Relaxed structures from a DFT study of a 3-layer stack of WSe2 in AbA CaC AcA stacking; sites lettered from the bottom, anions in capitals

They can include metastable forms, forms that only their symmetry keeps from distorting, and reference structures, such as a clean host or a free molecule. Many lattices were held, and may come from another functional.

A free-standing sheet (6 Se and 3 W atoms), relaxed in r2SCAN+rVV10:
9
Lattice="2.8606 -1.6516 0 2.8606 1.6516 0 0 0 31" pbc="T T F"
Se 0 0 7.223
W 1.907 0 8.89
Se 0 0 10.557
Se 3.814 0 13.837
W 0 0 15.505
Se 3.814 0 17.173
Se 0 0 20.437
W 3.814 0 22.106
Se 0 0 23.773

A free-standing sheet (6 Se and 3 W atoms), relaxed in rev-vdW-DF2:
9
Lattice="2.857 -1.6495 0 2.857 1.6495 0 0 0 31" pbc="T T F"
Se 0 0 7.256
W 1.905 0 8.942
Se 0 0 10.63
Se 3.809 0 13.814
W 0 0 15.503
Se 3.809 0 17.191
Se 0 0 20.367
W 3.809 0 22.056
Se 0 0 23.742

A free-standing sheet (6 Se and 3 W atoms), relaxed in optB86b-vdW:
9
Lattice="2.855 -1.6483 0 2.855 1.6483 0 0 0 31" pbc="T T F"
Se 0 0 7.241
W 1.903 0 8.929
Se 0 0 10.617
Se 3.807 0 13.814
W 0 0 15.504
Se 3.807 0 17.193
Se 0 0 20.379
W 3.807 0 22.069
Se 0 0 23.755

A free-standing sheet (6 Se and 3 W atoms), relaxed in LDA:
9
Lattice="2.8167 -1.6262 0 2.8167 1.6262 0 0 0 31" pbc="T T F"
Se 0 0 7.404
W 1.878 0 9.075
Se 0 0 10.747
Se 3.756 0 13.832
W 0 0 15.506
Se 3.756 0 17.179
Se 0 0 20.246
W 3.756 0 21.92
Se 0 0 23.59
